Relaxed surfaces of Sc5HfC4 (C2/m)

Miller indices refer to the conventional cell with roughly a = 14.5 Å, b = 3.3 Å, c = 6.7 Å, beta = 102.9°. A slab's termination, or an adsorbate's site, needn't be the most stable one. Unless it was free, the lattice is the bulk crystal's, which may come from another functional.

A (100) slab (8 C, 2 Hf and 10 Sc atoms, net moment 2 μB), relaxed in r2SCAN:
20
Lattice="3.3179 0 0 0 6.6613 0 0 0 26.7379" pbc="T T F"
C 0 0.125 7.586
Sc 1.659 1.611 7.592
Sc 1.659 5.298 7.593
C 1.659 1.812 9.838
Sc 0 3.461 9.816
C 1.659 5.113 9.85
Hf 0 0.108 9.868
Sc 1.659 1.673 12.081
C 0 0.17 12.203
Sc 1.659 5.282 12.207
Sc 0 0.024 14.531
C 1.659 5.135 14.535
Sc 0 3.633 14.657
C 0 0.192 16.888
Sc 1.659 1.844 16.921
C 0 3.494 16.9
Hf 1.659 5.198 16.87
Sc 0 0.008 19.144
Sc 0 3.694 19.146
C 1.659 5.18 19.152

A (001) slab (16 C, 4 Hf and 20 Sc atoms, net moment 0.6 μB), relaxed in r2SCAN:
40
Lattice="6.6357 0 0 1.6589 7.2118 0 0 0 27.9892" pbc="T T F"
Sc 1.666 7.098 7.793
Sc 5.012 2.393 8.744
Sc 1.618 2.457 8.742
C 1.557 0.297 9.139
C 5.084 0.279 9.144
Sc 3.293 5.313 9.857
Sc 6.658 5.31 9.865
C 3.324 2.966 10.041
C 6.628 2.99 10.12
Hf 3.313 0.679 10.738
Hf 6.638 0.704 10.838
C 4.972 5.658 11.285
C 1.662 5.626 11.36
Sc 1.663 3.333 11.695
Sc 4.968 3.342 11.669
C 1.672 1.099 12.364
C 4.965 1.1 12.365
Sc 3.325 6.079 12.816
Sc 6.628 6.085 12.813
Sc 3.32 1.478 13.97
Sc 6.633 1.484 14.019
Sc 1.652 4.095 15.173
Sc 4.984 4.089 15.176
C 1.646 1.863 15.625
C 4.989 1.862 15.624
Sc 3.314 6.841 16.295
Sc 6.645 6.832 16.32
C 3.314 4.548 16.63
C 6.641 4.515 16.704
Hf 3.315 2.258 17.151
Hf 6.641 2.283 17.251
C 4.985 7.184 17.869
C 8.289 7.208 17.948
Sc 1.684 4.861 18.132
Sc 4.955 4.864 18.125
C 1.761 2.665 18.85
C 4.869 2.684 18.845
Sc 1.699 0.505 19.247
Sc 4.941 0.569 19.245
Sc 3.311 3.076 20.197

A (201) slab (12 C, 3 Hf and 15 Sc atoms, net moment 4.1 μB), relaxed in r2SCAN with the first 10 atoms held:
30
Lattice="3.3179 0 0 1.6589 10.8511 0 0 0 27.1273" pbc="T T F"
Sc 1.659 10.019 11.816
C 3.318 3.12 12.076
Sc 3.318 7.177 12.61
C 1.659 0.348 12.809
Sc 1.659 4.37 13.153
C 1.659 8.392 13.496
Sc 3.318 1.563 13.695
C 3.318 5.62 14.23
Sc 3.318 9.572 14.489
Hf 1.659 6.907 15.311
Sc 1.659 5.128 7.701
Sc 3.318 2.277 8.269
Sc 3.318 10.425 8.487
C 3.318 6.298 8.638
C 1.659 3.435 9.185
Sc 1.659 7.557 9.442
C 1.659 9.77 9.631
C 3.318 0.444 9.779
Sc 3.318 4.602 10.28
Hf 1.659 1.873 11.013
Sc 3.318 4.229 16.042
C 3.318 8.178 16.455
Sc 1.659 1.415 16.724
C 1.659 5.403 17.164
Sc 1.659 9.468 17.327
C 3.318 2.582 17.857
Sc 3.318 6.588 17.981
C 3.318 10.796 18.456
Sc 1.659 3.811 18.724
Hf 3.318 1.014 19.315

A (401) slab (32 C, 8 Hf and 40 Sc atoms, net moment 6.4 μB), relaxed in r2SCAN with the first 26 atoms held:
80
Lattice="3.3179 0 0 0 32.9986 0 0 0 26.3551" pbc="T T F"
Sc 0 0.924 11.687
Sc 1.659 17.423 11.687
Sc 1.659 6.682 11.829
Sc 0 12.052 11.758
Sc 0 23.181 11.829
Sc 1.659 28.552 11.758
C 0 8.081 12.479
C 1.659 13.54 12.471
C 1.659 24.58 12.479
C 0 30.04 12.471
Sc 1.659 9.485 13.016
Sc 0 25.985 13.016
Hf 0 15.065 13.178
Hf 1.659 31.565 13.178
Sc 0 4.146 13.339
Sc 1.659 20.646 13.339
C 0 0.091 13.884
C 1.659 5.551 13.876
C 1.659 16.591 13.884
C 0 22.05 13.876
Sc 0 6.95 14.526
Sc 1.659 23.449 14.526
Sc 1.659 1.579 14.597
Sc 0 18.079 14.597
Sc 1.659 12.708 14.668
Sc 0 29.207 14.668
Sc 0 25.184 7.623
Hf 0 3.199 7.747
Sc 1.659 8.727 7.689
C 1.659 4.435 8.298
C 0 10.044 8.267
C 1.659 26.486 8.282
Sc 1.659 22.637 8.522
Sc 1.659 11.399 8.937
Sc 0 27.831 8.946
Sc 0 6.086 8.963
Sc 1.659 0.657 9.059
Sc 0 17.3 9.104
C 0 23.803 9.547
C 0 2.048 9.559
C 1.659 7.522 9.558
C 1.659 18.658 9.664
C 0 22.286 9.808
Sc 0 20.1 10.163
Sc 1.659 3.508 10.354
Hf 0 9.057 10.358
Hf 1.659 25.509 10.353
Sc 1.659 14.588 10.49
Sc 0 31.071 10.509
C 0 16.053 10.95
C 1.659 10.551 11.012
C 0 26.996 11.014
C 1.659 32.508 10.958
C 0 3.08 15.343
C 1.659 19.634 15.341
C 0 14.122 15.397
C 1.659 30.578 15.405
Sc 1.659 15.56 15.846
Sc 0 32.042 15.865
Hf 1.659 4.574 15.997
Sc 0 10.124 16.001
Hf 0 21.122 16.002
Sc 1.659 26.53 16.192
C 1.659 24.344 16.547
C 0 27.972 16.691
C 0 6.109 16.797
C 1.659 11.583 16.796
C 1.659 22.827 16.808
Sc 0 12.975 17.296
Sc 1.659 29.33 17.251
Sc 0 2.233 17.418
Sc 1.659 7.546 17.392
Sc 1.659 18.799 17.409
Sc 0 23.993 17.833
C 1.659 3.588 18.088
C 0 9.197 18.057
C 0 20.144 18.073
Hf 1.659 10.432 18.608
Sc 0 4.904 18.667
Sc 1.659 21.446 18.732
